Relaxed point defects in C6H12O (Pc)

Each is one defect in a periodic cell, named by the atoms that it adds and removes. Nearby atoms may have rearranged, and its site needn't be the most stable one. Unless it was free, the lattice is the bulk crystal's, which may come from another functional.

Ru in place of one O atom (C48H96O7Ru, charge -2), loosely relaxed in r2SCAN+rVV10:
152
Lattice="2.4278 6.2837 -7.5582 2.4278 -6.2837 -7.5582 -11.876 0 -0.0187" pbc="T T T"
H -7.243 -0.138 -14.15
H -1.25 -0.449 -13.754
H 2.575 -0.809 -13.167
H -3.644 0.084 -13.03
H -1.581 1.639 -12.862
H -6.87 -1.619 -12.429
O 0.581 -2.081 -12.051
C 2.416 -0.544 -12.113
H 1.706 0.289 -12.072
H -5.612 1.223 -12.102
H -2.166 -2.472 -11.97
H -7.697 0.692 -12.01
C -3.724 0.175 -11.937
C -1.723 1.661 -11.766
H -4.169 -0.763 -11.585
H -1.661 -0.467 -11.579
C -4.64 1.353 -11.616
H 0.171 -2.826 -11.528
C -8.142 -0.154 -11.473
C 1.802 -1.723 -11.386
C -7.162 -1.323 -11.41
H -0.039 2.649 -11.439
C -2.615 2.84 -11.412
C 2.754 -2.914 -11.342
C -2.343 0.35 -11.324
O -0.426 1.756 -11.18
H 2.302 2.394 -10.975
H -6.245 -1.022 -10.892
H -7.11 2.878 -10.906
H -7.107 -3.377 -10.712
C -7.798 -2.523 -10.709
H -2.892 -3.049 -10.476
H -8.364 0.203 -10.457
H -4.83 1.389 -10.534
H 1.553 -1.384 -10.367
H -2.685 2.882 -10.317
H -2.387 0.378 -10.228
H 1.594 0.779 -9.856
H -0.624 -4.062 -9.698
H -7.975 -2.267 -9.653
H -7.989 3.82 -9.715
H -4.79 -2.063 -9.564
H -4.813 3.832 -9.483
H -0.389 -0.252 -9.423
Ru 0.155 1.196 -9.101
H -2.556 4.872 -8.857
H -8.612 1.669 -8.845
H 1.635 -3.05 -8.699
H -4.159 0.37 -8.702
H -1.449 1.617 -8.7
H -8.184 -4.707 -8.645
H -5.883 -3.037 -8.585
H -2.383 -1.526 -8.623
H 1.075 3.011 -8.568
C -5.088 -2.283 -8.528
H -6.432 -0.58 -8.459
H -6.677 5.113 -8.452
C -5.015 3.711 -8.408
H -5.66 2.827 -8.319
O -0.754 -4.117 -8.228
H -3.486 -3.724 -8.243
H -9.052 5.6 -8.138
H -8.886 -0.559 -8.021
H -3.133 2.632 -8.044
C -5.604 -1.002 -7.874
C -5.749 4.95 -7.893
C -3.886 -2.823 -7.763
C -8.552 1.556 -7.757
C -2.8 4.731 -7.793
C -4.49 0.032 -7.71
C -3.693 3.5 -7.67
C 2.39 -6.101 -7.608
H -5.365 -5.5 -7.571
C -8.487 -4.941 -7.614
C 0.462 -4.481 -7.612
C 1.46 -3.32 -7.648
C -2.756 -1.802 -7.618
H -1.235 -3.208 -7.526
H -7.49 1.517 -7.472
H -2.851 -5.724 -7.384
C -9.249 0.254 -7.375
C 1.119 0.342 -7.443
C 1.155 2.831 -7.441
H -8.716 3.677 -7.407
C -3.513 5.977 -7.274
H 1.009 -2.443 -7.178
H -4.871 0.923 -7.198
H -7.577 -5.237 -7.078
H 0.619 -0.575 -7.135
C 0.43 1.557 -7.116
C -9.231 2.755 -7.103
O -1.558 4.555 -7.14
C -9.099 -3.688 -6.99
H -8.392 -2.849 -7.042
C -3.278 -0.527 -6.962
H -2.468 0.214 -6.959
H 0.665 3.707 -7.009
O -1.688 -2.348 -6.867
H -6.024 -1.254 -6.888
H -4.195 -3.121 -6.751
H -6.039 4.777 -6.846
H -3.889 3.328 -6.6
H 0.263 -4.727 -6.549
H -0.422 1.602 -6.437
H -8.946 -0.017 -6.344
H -1.726 4.37 -6.184
H -9.138 2.694 -6.008
H -9.282 -3.868 -5.92
H -3.543 -0.754 -5.919
H -6.072 2.327 -5.752
H -6.321 -3.616 -5.593
H -1.829 -2.263 -5.374
H -0.137 -0.628 -5.352
H -5.693 -0.174 -5.023
H 0.432 -3.153 -4.941
H -9.494 -1.467 -4.9
H -3.732 1.557 -4.905
H 0.501 3.022 -4.81
H -7.837 0.981 -4.669
C -6.33 2.535 -4.704
H -7.053 3.36 -4.725
C -6.419 -3.617 -4.496
H -7.078 -2.773 -4.253
O -1.974 -2.202 -4.35
C -0.216 -0.529 -4.264
H -4.572 -2.512 -4.19
H -10.356 0.743 -4.213
H -0.952 0.262 -4.073
C -6.96 1.289 -4.087
C -5.954 0.142 -4.004
C 0.281 -2.972 -3.867
C -4.055 1.798 -3.879
C -5.068 2.941 -3.947
C -9.717 -1.298 -3.838
C -0.741 -1.846 -3.714
C 1.149 -0.157 -3.69
H -6.402 -0.733 -3.52
H -8.771 -1.015 -3.357
H -3.944 -0.261 -3.269
C -4.681 0.552 -3.264
C -10.265 -2.591 -3.239
O -2.885 2.187 -3.173
H -0.146 2.537 -3.247
H -7.322 1.538 -3.078
H -0.979 -1.737 -2.645
H -10.834 0.097 -2.645
H -4.905 0.772 -2.211
H -1.212 0.773 -1.772
H -7.096 0.125 -1.48
C -1.367 0.56 -0.705
H -2.086 -0.265 -0.634
C -7.279 -0.097 -0.42

Ru in place of one O atom (C48H96O7Ru), loosely relaxed in r2SCAN+rVV10:
152
Lattice="2.4278 6.2837 -7.5582 2.4278 -6.2837 -7.5582 -11.876 0 -0.0187" pbc="T T T"
C -1.017 -0.433 -14.575
H -0.305 0.403 -14.62
H -7.28 -0.024 -13.906
H -1.189 -0.659 -13.511
H 2.611 -0.763 -12.994
H -1.594 1.329 -12.712
H -6.901 -1.767 -12.509
H -3.61 -0.131 -12.456
H -2.221 -2.505 -12.063
H 3.11 2.342 -11.977
C 2.525 -0.569 -11.916
O 0.529 -1.878 -11.81
H 1.897 0.326 -11.818
H -7.487 0.523 -11.789
H -5.49 1.299 -11.77
C -1.625 1.584 -11.642
H 0.134 -2.733 -11.474
C -2.402 2.87 -11.468
C 2.685 -3.019 -11.437
C -7.11 -1.583 -11.446
C -3.668 0.198 -11.409
C 1.846 -1.758 -11.261
C -7.977 -0.336 -11.317
C -4.506 1.47 -11.32
O -0.247 1.766 -11.212
H 0.123 0.88 -11.061
C 2.909 3.027 -11.145
H -6.144 -1.415 -10.958
H -1.638 -0.465 -10.983
H -4.142 -0.621 -10.856
C -2.257 0.438 -10.88
C -7.804 -2.805 -10.846
H -6.88 2.87 -10.654
C -7.677 3.621 -10.585
H -2.857 -3.053 -10.509
H 2.495 2.307 -10.361
H -2.415 3.138 -10.403
H -8.091 -0.083 -10.253
H -4.678 1.718 -10.264
H 1.755 -1.562 -10.179
H -0.526 -4.17 -9.962
H -7.908 -2.66 -9.759
H -2.281 0.702 -9.812
Ru 0.86 3.404 -9.829
H 1.343 0.337 -9.539
H -7.824 3.82 -9.519
H -5.208 -2.416 -9.352
H -4.915 3.999 -9.394
H -0.43 4.011 -9.151
H 1.651 4.596 -9.205
H -2.964 -1.33 -9.005
H -8.262 1.499 -8.78
H -4.969 0.202 -8.744
H -2.515 4.853 -8.68
H 1.745 -3.029 -8.6
C 1.054 0.474 -8.485
H -8.14 -4.725 -8.441
O -0.651 -4.093 -8.329
H -3.375 -3.674 -8.261
C -5.258 -2.579 -8.266
H 0.288 -0.285 -8.287
H -5.784 2.94 -8.291
C -5.095 3.794 -8.328
C 0.486 1.857 -8.226
H -6.664 5.292 -8.21
C 1.107 -5.679 -8.096
H -5.882 -3.469 -8.122
H -0.997 -3.199 -8.064
H -0.596 1.917 -8.119
H -3.291 2.587 -8.149
H -6.885 -1.164 -8.048
C -2.996 -1.569 -7.934
H -9.107 -0.727 -7.95
H -9.056 5.612 -7.843
C -3.842 -2.825 -7.747
C -5.02 -0.122 -7.694
C -8.585 1.37 -7.738
C 1.233 2.894 -7.66
C -3.772 3.44 -7.654
C -5.738 5.023 -7.687
C 1.511 -3.26 -7.551
O -1.633 -1.758 -7.557
C -5.904 -1.365 -7.599
C 2.296 0.216 -7.629
C -2.799 4.618 -7.642
C 0.509 -4.407 -7.539
C -9.479 -6.052 -7.39
C -8.466 -4.91 -7.406
H -8.588 3.52 -7.431
H -2.963 0.484 -7.294
H -5.226 -5.496 -7.189
C -3.607 -0.396 -7.186
H -7.681 1.148 -7.161
C -9.225 2.653 -7.214
H 0.693 3.685 -7.151
H 1.056 -2.361 -7.116
H -5.466 0.712 -7.14
O -1.592 4.278 -6.973
H -8.363 -2.803 -6.871
H -7.57 -5.193 -6.839
C -9.078 -3.634 -6.832
H -3.868 -3.074 -6.675
H -6.022 4.779 -6.652
H -1.59 -2.013 -6.598
H 1.991 0.092 -6.579
H -3.953 3.14 -6.612
H 0.179 -4.581 -6.501
H -6.087 -1.598 -6.54
H -3.631 -0.644 -6.112
H -9.264 2.589 -6.113
H -1.762 4.282 -6.002
H -9.304 -3.793 -5.766
H -6.235 2.302 -5.717
H -6.202 -3.812 -5.528
H 0.089 -0.899 -5.462
O -1.308 -2.802 -5.186
H -3.904 1.471 -5.022
H 0.336 3.036 -4.951
H -1.852 -3.556 -4.881
H -5.872 -0.22 -4.931
H -9.427 -1.542 -4.752
C -6.425 2.532 -4.658
H -7.124 3.376 -4.65
H -7.96 1.008 -4.504
C -6.249 -3.629 -4.444
H -4.328 -2.593 -4.438
C -0.187 -0.876 -4.395
H -6.846 -2.72 -4.312
H -1.035 -0.189 -4.303
H -10.549 0.601 -4.066
C -0.604 -2.29 -4.024
C -7.047 1.313 -3.977
C -4.13 1.75 -3.982
C -5.106 2.923 -3.992
C -6.062 0.146 -3.912
C -9.696 -1.359 -3.7
C 1.025 -0.363 -3.621
H -6.5 -0.694 -3.36
O -2.873 2.112 -3.401
H -0.25 2.414 -3.408
H -9.613 2.584 -3.419
H -4.021 -0.281 -3.276
C -4.737 0.551 -3.269
H -8.804 -0.955 -3.207
H -7.35 1.59 -2.956
H -2.323 -1.67 -2.921
H 0.763 -0.181 -2.57
H -4.893 0.821 -2.214
H -1.115 0.757 -1.608
H -7.011 0.232 -1.166
H -2.054 -0.206 -0.476
C -7.198 -0.078 -0.128

Ru in place of one O atom (C48H96O7Ru, charge +2), loosely relaxed in r2SCAN+rVV10:
152
Lattice="2.4278 6.2837 -7.5582 2.4278 -6.2837 -7.5582 -11.876 0 -0.0187" pbc="T T T"
H -0.34 0.329 -14.438
H 4.557 -0.266 -14.19
H -1.198 -0.889 -13.481
H 2.517 -0.574 -12.804
H -1.405 1.363 -12.679
H 0.613 -1.908 -12.609
H -3.297 -0.323 -12.484
H -6.923 -1.506 -12.429
H -5.414 0.87 -12.111
H -2.197 -2.468 -12.027
C 2.448 -0.422 -11.718
C -1.625 1.719 -11.665
O 0.527 -1.917 -11.62
H 1.768 0.424 -11.558
H -7.616 0.748 -11.64
C -4.519 1.222 -11.588
C -3.51 0.08 -11.483
C -7.112 -1.35 -11.357
C 2.762 -2.886 -11.313
C -8.036 -0.148 -11.17
H -0.037 -3.163 -11.136
C 1.863 -1.679 -11.098
O -0.347 2.133 -11.147
H 2.272 2.583 -11.107
H -7.067 -3.481 -10.935
H -6.14 -1.146 -10.894
H -3.922 -0.753 -10.901
C -2.185 0.547 -10.878
C -7.722 -2.618 -10.763
H -1.447 -0.26 -10.792
H -7.15 2.994 -10.816
H -2.739 3.253 -10.688
H -4.842 1.515 -10.579
H -2.877 -3.066 -10.509
H -0.493 2.411 -10.218
H -8.112 0.07 -10.095
H 1.719 -1.527 -10.019
H -2.441 0.925 -9.839
H -7.804 -2.508 -9.672
H -8.086 4.021 -9.733
H -0.553 -4.055 -9.622
H -4.404 3.826 -9.569
H 0.941 0.403 -9.476
H -5.105 -2.473 -9.447
H 1.625 3.29 -9.111
H -2.789 -1.441 -8.952
H -4.852 0.095 -8.836
H -8.504 1.437 -8.669
H -8.136 -4.802 -8.586
H 1.769 -3.095 -8.629
H -5.163 2.577 -8.582
H -2.619 2.69 -8.494
C -4.605 3.517 -8.535
H -2.115 4.954 -8.531
O -0.679 -4.101 -8.364
C -5.206 -2.651 -8.366
C 0.73 0.601 -8.414
H -6.362 4.76 -8.426
H -3.338 -3.765 -8.286
H -5.84 -3.54 -8.261
C 0.267 2.003 -8.254
H -6.831 -1.22 -8.19
H -0.141 -0.127 -8.162
H -9.079 5.519 -8.204
Ru -1.437 1.361 -8.076
C 1.224 3.105 -8.099
H -1.034 -3.239 -7.959
C -2.932 -1.683 -7.888
C -5.44 4.611 -7.852
C -3.82 -2.921 -7.778
H 2.346 -0.721 -7.822
C -4.97 -0.206 -7.785
C -3.29 3.316 -7.776
H 0.746 4.032 -7.771
C -5.868 -1.44 -7.712
C -4.653 5.914 -7.747
C 2.369 -6.195 -7.645
C -8.478 -5.069 -7.574
C 0.523 -4.516 -7.648
C 1.532 -3.385 -7.596
C -8.887 1.358 -7.642
C -2.511 4.604 -7.564
C 1.943 0.251 -7.523
O -1.612 -1.915 -7.367
H -5.261 -5.875 -7.271
H -5.431 0.64 -7.261
H -8.706 3.49 -7.266
C -3.602 -0.513 -7.186
H -2.956 0.405 -7.165
C -9.459 2.698 -7.212
H 1.089 -2.511 -7.102
H -7.595 -5.419 -7.026
H -8.034 1.095 -7.005
C -9.065 -3.826 -6.906
H -8.336 -3.006 -6.908
C -3.371 5.699 -6.948
H -3.471 2.822 -6.815
H -1.095 3.453 -6.846
H -5.737 4.276 -6.848
H -3.903 -3.189 -6.715
H -6.082 -1.668 -6.658
O -1.414 4.362 -6.669
H 0.198 -4.782 -6.631
H 1.619 0.167 -6.483
H -1.219 1.636 -6.538
H -1.663 -1.95 -6.36
H -9.802 2.646 -6.171
H -3.685 -0.748 -6.115
H -9.289 -4.044 -5.851
H -6.217 -4.085 -5.813
H -6.112 2.276 -5.754
H 0.104 -0.547 -5.584
H 0.551 -3.031 -5.015
H -5.655 -0.199 -5.025
H -3.697 1.566 -4.957
H -9.314 -1.411 -4.86
C -6.367 -3.844 -4.75
O -1.837 -1.943 -4.758
H 0.398 3.2 -4.837
H -7.082 -3.013 -4.72
H -4.597 -2.577 -4.73
C -6.343 2.492 -4.699
H -7.074 3.31 -4.701
H -7.813 0.904 -4.595
C -0.062 -0.375 -4.512
H -2.22 -2.782 -4.403
H -0.787 0.446 -4.428
H -10.177 0.858 -4.312
C -5.03 -3.405 -4.156
C 0.314 -2.8 -3.967
C -0.677 -1.641 -3.956
C -5.891 0.113 -3.999
C -6.923 1.238 -4.048
C -5.064 2.933 -3.985
C -4.047 1.805 -3.941
C -9.641 -1.192 -3.831
C -10.625 -0.022 -3.835
H -6.304 -0.77 -3.498
H -8.741 -0.917 -3.266
H -3.844 -0.242 -3.324
C -4.604 0.551 -3.294
H -0.109 2.507 -3.293
C -10.279 -2.445 -3.236
O -2.852 2.219 -3.207
H -7.255 1.483 -3.027
H -1.016 -1.447 -2.924
H -10.833 0.271 -2.796
H -4.816 0.772 -2.238
H -1.123 0.801 -1.829
H -6.839 -0.004 -1.197
H -2.1 -0.248 -0.792
C -1.34 0.544 -0.782

Ru in place of one O atom (C48H96O7Ru, charge +4), loosely relaxed in r2SCAN+rVV10:
152
Lattice="2.4278 6.2837 -7.5582 2.4278 -6.2837 -7.5582 -11.876 0 -0.0187" pbc="T T T"
H -0.482 0.308 -14.69
H -7.28 -0.172 -14.175
H -1.451 -0.773 -13.627
H 2.354 -0.281 -12.785
H -7.031 -1.408 -12.658
H -1.185 0.858 -12.545
H -3.259 -0.404 -12.334
C -3.414 2.399 -12.16
H -5.139 1.15 -11.984
C 2.476 -0.234 -11.693
H -7.529 0.844 -11.736
C -7.157 -1.31 -11.572
C 2.634 -2.741 -11.516
C -1.374 1.25 -11.515
C -1.984 2.609 -11.526
O 0.47 -1.454 -11.376
H 2 0.841 -11.438
C -4.205 1.33 -11.431
C -3.451 0.018 -11.341
C -7.962 -0.036 -11.249
C 1.858 -1.496 -11.068
H -6.158 -1.174 -11.144
H -0.314 -3.143 -10.982
C -7.811 -2.57 -11.021
Ru 0.35 0.4 -10.902
H 2.272 2.652 -10.844
H -3.973 -0.739 -10.747
H -7.12 3.043 -10.675
H -2.977 -3.084 -10.584
C -2.072 0.285 -10.599
H -1.607 -0.715 -10.471
H -2.122 3.001 -10.509
H -4.486 1.676 -10.427
H -7.942 0.135 -10.168
H 1.944 -1.467 -9.966
H -7.826 -2.542 -9.921
H -8.065 4.128 -9.657
H -2.27 0.723 -9.617
H -5.159 -2.461 -9.492
H -5.111 3.948 -9.526
H 1.108 0.895 -9.368
H -0.671 -4.117 -9.304
H -2.872 -1.516 -9.007
H -0.736 2.655 -9.009
H -4.878 0.137 -8.854
H -8.355 1.558 -8.82
H 1.68 -3.078 -8.676
H 1.552 3.259 -8.714
H -2.639 4.767 -8.735
H -8.162 -4.741 -8.628
C -5.312 3.753 -8.462
C -5.279 -2.637 -8.41
H -6.002 2.902 -8.42
H -6.835 5.29 -8.365
O -0.766 -4.136 -8.254
H -3.451 -3.811 -8.324
H -5.941 -3.507 -8.317
H 2.629 -0.742 -8.272
H -6.86 -1.169 -8.24
H 0.121 -0.244 -8.198
C 0.876 0.549 -8.24
H -3.544 2.495 -8.25
H -9.074 5.571 -8.167
O -0.889 2.254 -8.135
H -1.152 -3.191 -7.891
C -3.005 -1.731 -7.94
C -3.903 -2.95 -7.817
C -5.905 -1.408 -7.753
C -4.977 -0.195 -7.809
C -8.607 1.29 -7.784
C -4.007 3.363 -7.763
C -5.929 4.996 -7.826
C 2.257 0.147 -7.748
C 1.411 2.968 -7.658
C -3.062 4.541 -7.748
C 2.378 -6.13 -7.627
C -8.491 -4.982 -7.605
C 0.504 -4.497 -7.607
C 1.48 -3.335 -7.624
C 0.401 1.839 -7.591
O -1.652 -1.984 -7.453
H -1.409 3.283 -7.361
H -5.373 -5.525 -7.342
H -2.909 0.334 -7.337
H -5.409 0.651 -7.26
H -7.68 0.942 -7.316
C -3.595 -0.521 -7.241
H -8.406 3.351 -7.151
H -7.595 -5.298 -7.056
H 1.032 -2.456 -7.141
C -9.13 2.533 -7.075
H 1.01 3.849 -7.142
C -3.644 5.773 -7.115
C -9.086 -3.733 -6.958
H -8.374 -2.899 -6.992
O -1.824 4.181 -6.937
H -4 -3.208 -6.751
H -6.234 4.763 -6.793
H -6.14 -1.64 -6.703
H 2.093 -0.2 -6.711
H -4.223 3.076 -6.723
H 0.224 -4.733 -6.571
H -1.667 -1.956 -6.455
H 0.182 1.566 -6.547
H -3.674 -0.747 -6.167
H -9.265 2.326 -6.004
H -2.064 4.091 -5.992
H -9.285 -3.925 -5.891
H -6.124 2.224 -5.845
H -5.71 -4.15 -5.657
H 0.227 -0.754 -5.697
H 0.192 3.474 -5.055
H -5.648 -0.273 -5.021
H 0.583 -3.196 -4.852
H -3.74 1.501 -4.95
O -1.765 -2.103 -4.79
H -9.267 -1.48 -4.825
C -6.381 2.439 -4.797
H -7.117 3.254 -4.819
C -0.016 -0.465 -4.662
H -0.759 0.344 -4.705
H -7.825 0.827 -4.744
H -1.89 -3.051 -4.629
H -6.338 -2.909 -4.565
H -3.877 -2.936 -4.567
H -10.161 0.811 -4.468
H -4.676 3.766 -4.546
C -6.975 1.188 -4.151
C -0.637 -1.671 -3.983
C -5.935 0.076 -4.019
C -5.13 2.894 -4.048
C 1.253 -0.036 -3.926
C -4.112 1.775 -3.95
C 0.347 -2.814 -3.846
C -9.625 -1.186 -3.825
H -9.641 2.836 -3.735
H -6.37 -0.789 -3.5
H -0.277 2.652 -3.539
H -8.745 -0.859 -3.259
C -4.683 0.544 -3.273
H -3.917 -0.244 -3.238
H -7.37 1.449 -3.156
O -2.952 2.221 -3.173
C -10.255 -2.402 -3.143
H -1.018 -1.372 -2.993
H -10.884 0.325 -2.939
H -4.946 0.806 -2.236
H -1.185 0.805 -1.797
H -7.142 0.17 -1.301
H -2.1 -0.251 -0.71
C -1.361 0.563 -0.739
C -7.37 -0.125 -0.267

Ru in place of one O atom (C48H96O7Ru, charge -1, atomic moments summing to 0.7 μB), loosely relaxed in r2SCAN+rVV10:
152
Lattice="2.4278 6.2837 -7.5582 2.4278 -6.2837 -7.5582 -11.876 0 -0.0187" pbc="T T T"
H -7.234 -0.112 -14.15
H -1.155 -0.588 -13.729
H 2.592 -0.801 -13.17
H -3.524 0.096 -13.04
H -1.512 1.713 -12.772
H -6.852 -1.573 -12.438
H -5.605 1.137 -12.222
O 0.611 -2.11 -12.095
C 2.421 -0.551 -12.113
H 1.696 0.271 -12.083
H -2.174 -2.46 -11.982
C -3.679 0.189 -11.957
H -7.713 0.72 -11.984
C -4.664 1.328 -11.697
C -1.75 1.766 -11.697
H 0.194 -2.853 -11.575
H -4.097 -0.766 -11.619
H -1.619 -0.356 -11.461
C -8.146 -0.143 -11.464
C -2.726 2.92 -11.459
C 2.797 -2.925 -11.378
C 1.82 -1.753 -11.412
C -7.151 -1.302 -11.414
H -0.091 2.872 -11.401
C -2.343 0.443 -11.264
O -0.516 2.019 -10.993
H 2.286 2.403 -10.999
H -6.238 -0.995 -10.891
H -7.132 2.891 -10.89
H -7.06 -3.365 -10.743
C -7.765 -2.524 -10.73
H -4.901 1.378 -10.624
H -2.882 -3.027 -10.471
H 1.574 -1.456 -10.38
H -8.361 0.191 -10.439
H -2.868 3.007 -10.374
H -2.486 0.471 -10.177
H -0.629 -4.035 -9.765
H 1.417 0.585 -9.824
H -7.949 -2.287 -9.672
H -8.016 3.85 -9.714
H -4.795 -2.117 -9.527
H -0.25 -0.107 -9.486
H -4.861 3.844 -9.514
Ru 0.175 1.355 -9.086
H -8.565 1.667 -8.861
H -2.544 4.791 -8.89
H -8.196 -4.7 -8.676
H 1.638 -3.025 -8.69
H -4.267 0.322 -8.66
H -5.855 -3.133 -8.558
H -2.439 -1.488 -8.554
H -1.298 0.91 -8.564
C -5.089 -2.349 -8.492
H 1.267 3.116 -8.543
H -6.506 -0.702 -8.444
H -5.717 2.836 -8.359
C -5.043 3.698 -8.439
H -6.638 5.173 -8.413
C 1.05 -5.691 -8.247
O -0.75 -4.084 -8.188
H -3.439 -3.735 -8.201
H -8.977 -0.573 -8.057
H -3.213 2.529 -8.147
H -9.075 5.616 -8.15
C -5.71 4.951 -7.872
C -5.673 -1.093 -7.846
C -8.499 1.522 -7.774
C -2.776 4.609 -7.829
C -3.877 -2.853 -7.716
C -4.598 -0.019 -7.668
C -3.717 3.412 -7.735
C 2.385 -6.08 -7.611
C -8.48 -4.931 -7.639
C 0.483 -4.447 -7.58
H -1.173 -3.292 -7.579
C 1.48 -3.288 -7.634
H -5.233 -5.528 -7.495
C -2.791 -1.784 -7.544
H -7.436 1.412 -7.526
C -9.269 0.26 -7.403
C 1.104 0.441 -7.412
C 1.313 2.916 -7.417
H -8.509 3.657 -7.376
H -2.736 -5.855 -7.343
H 1.04 -2.41 -7.151
H -5.02 0.862 -7.168
O -1.521 4.336 -7.219
C -3.425 5.865 -7.246
H -7.562 -5.233 -7.121
H -8.355 -2.841 -7.067
H 0.546 -0.442 -7.111
C 0.488 1.701 -7.096
C -9.076 2.762 -7.098
C -9.069 -3.672 -7.002
H 0.867 3.819 -6.993
H -6.092 -1.358 -6.863
C -3.392 -0.542 -6.891
O -1.707 -2.291 -6.811
H -2.614 0.229 -6.821
H -5.993 4.756 -6.827
H -4.188 -3.169 -6.711
H -3.9 3.207 -6.669
H 0.29 -4.686 -6.517
H -0.394 1.791 -6.468
H -8.967 -0.036 -6.382
H -1.673 4.226 -6.247
H -8.995 2.657 -6.006
H -9.238 -3.848 -5.929
H -3.682 -0.802 -5.863
H -6.345 -3.642 -5.682
H -6.115 2.351 -5.733
H -1.853 -2.239 -5.487
H -0.164 -0.631 -5.369
H -5.744 -0.15 -5.016
H 0.422 -3.137 -4.944
H -9.509 -1.469 -4.901
H -3.762 1.562 -4.918
H 0.558 3.028 -4.849
C -6.354 2.561 -4.679
H -7.069 3.392 -4.687
C -6.495 -3.623 -4.592
H -7.873 1.017 -4.616
H -7.193 -2.8 -4.393
O -1.988 -2.184 -4.389
C -0.24 -0.52 -4.283
H -4.701 -2.428 -4.247
H -10.371 0.752 -4.224
H -0.975 0.273 -4.095
C -6.982 1.319 -4.052
C -5.985 0.163 -3.991
C 0.266 -2.955 -3.871
C -4.077 1.804 -3.89
C -5.075 2.958 -3.945
C -9.736 -1.288 -3.84
C -0.77 -1.84 -3.74
C 1.126 -0.148 -3.706
H -6.433 -0.711 -3.503
H -8.793 -1.003 -3.357
H -3.966 -0.25 -3.286
C -4.701 0.565 -3.268
H -0.092 2.512 -3.297
C -10.287 -2.576 -3.236
O -2.884 2.185 -3.205
H -7.323 1.569 -3.036
H -1.006 -1.712 -2.668
H -10.86 0.108 -2.662
H -4.909 0.786 -2.212
H -1.235 0.808 -1.757
H -7.009 0.111 -1.429
H -2.107 -0.225 -0.614
C -7.191 -0.135 -0.374
